Relaxed surfaces of CoTeO4 (P21/c)

Miller indices refer to the conventional cell with roughly a = 5.5 Å, b = 4.7 Å, c = 5.6 Å, beta = 112.5°. A slab's termination, or an adsorbate's site, needn't be the most stable one. Unless it was free, the lattice is the bulk crystal's, which may come from another functional.

A (11-2) slab (20 Co, 80 O and 20 Te atoms), relaxed in r2SCAN with the first 42 atoms held:
120
Lattice="10.3465 0 0 0.7076 10.838 0 0 0 26.0637" pbc="T T F"
Co 5.173 2.003 11.236
Te 2.764 4.713 11.236
Co 10.7 7.422 11.236
Te 8.291 10.132 11.236
O 3.354 2.889 11.737
O 8.881 8.308 11.737
O 4.44 5.372 11.797
O 9.967 10.791 11.797
O 8.528 3.143 11.888
O 3.708 8.562 11.888
O 4.087 0.489 12.115
O 9.614 5.908 12.115
Te 2.41 1.297 12.426
Co 10.346 4.006 12.426
Te 7.937 6.716 12.426
Co 5.527 9.425 12.426
O 0.733 2.105 12.736
O 6.26 7.524 12.736
O 1.819 4.87 12.963
O 7.346 10.289 12.963
O 5.906 2.64 13.055
O 6.992 5.124 13.115
O 1.087 8.059 13.055
O 2.173 10.543 13.115
Co 9.993 0.591 13.615
Te 7.583 3.3 13.615
Co 5.173 6.01 13.615
Te 2.764 8.719 13.615
O 8.174 1.476 14.116
O 3.354 6.895 14.116
O 9.26 3.96 14.176
O 4.44 9.379 14.176
O 3.001 1.73 14.267
O 8.528 7.149 14.267
O 4.087 4.495 14.494
O 9.614 9.914 14.494
Co 4.819 2.594 14.805
Te 2.41 5.303 14.805
Co 10.346 8.013 14.805
Te 7.937 10.722 14.805
O 5.552 0.692 15.115
O 0.733 6.111 15.115
O 3.817 0.592 7.261
O 9.344 6.011 7.261
O 4.81 2.983 7.442
O 10.337 8.402 7.442
Te 3.257 4.06 7.656
Te 8.784 9.479 7.656
Co 5.47 1.298 7.915
Co 0.651 6.717 7.915
O 1.267 4.955 8.017
O 6.794 10.374 8.017
O 1.054 0.132 8.329
O 7.204 1.986 8.273
O 2.131 2.62 8.339
O 6.581 5.551 8.329
O 2.384 7.405 8.273
O 7.658 8.039 8.339
Te 2.749 0.704 8.798
Te 8.276 6.123 8.798
Co 0.364 3.539 9.001
Co 5.891 8.958 9.001
O 8.822 4.257 9.291
O 4.003 9.676 9.291
O 3.715 4.598 9.489
O 9.242 10.017 9.489
O 4.388 1.371 9.585
O 9.618 1.929 9.648
O 9.915 6.79 9.585
O 4.799 7.348 9.648
Te 7.855 2.653 9.911
Te 3.036 8.072 9.911
Co 0.032 0.04 10.033
Co 5.559 5.459 10.033
O 6.228 3.53 10.392
O 1.409 8.949 10.392
O 1.823 0.875 10.606
O 7.35 6.294 10.606
O 1.068 4.052 10.715
O 6.595 9.471 10.715
O 6.982 1.111 10.846
O 2.163 6.53 10.846
O 0.344 1.162 15.333
O 5.871 6.581 15.333
O 6.658 3.431 15.391
O 1.456 3.671 15.375
O 1.839 8.85 15.391
O 6.983 9.09 15.375
Te 2.011 1.826 15.994
Te 7.538 7.245 15.994
Co 10.075 4.578 16.063
Co 5.255 9.997 16.063
O 2.722 0.034 16.296
O 8.249 5.453 16.296
O 3.722 2.524 16.461
O 9.249 7.943 16.461
O 7.773 0.35 16.616
O 2.954 5.769 16.616
O 9.024 2.975 16.66
O 4.205 8.394 16.66
Co 9.715 1.25 17.179
Co 4.895 6.669 17.179
Te 7.326 3.861 17.274
Te 2.507 9.28 17.274
O 5.481 4.877 17.431
O 11.008 10.296 17.431
O 1.156 1.947 17.634
O 0.488 4.957 17.588
O 6.683 7.366 17.634
O 6.015 10.376 17.588
O 6.059 2.394 17.903
O 1.24 7.813 17.903
Co 4.455 3.39 17.972
Co 9.982 8.809 17.972
Te 6.98 0.319 18.509
Te 2.161 5.738 18.509
O 8.625 1.317 18.71
O 3.806 6.736 18.71
O 3.035 4.04 18.828
O 8.562 9.459 18.828
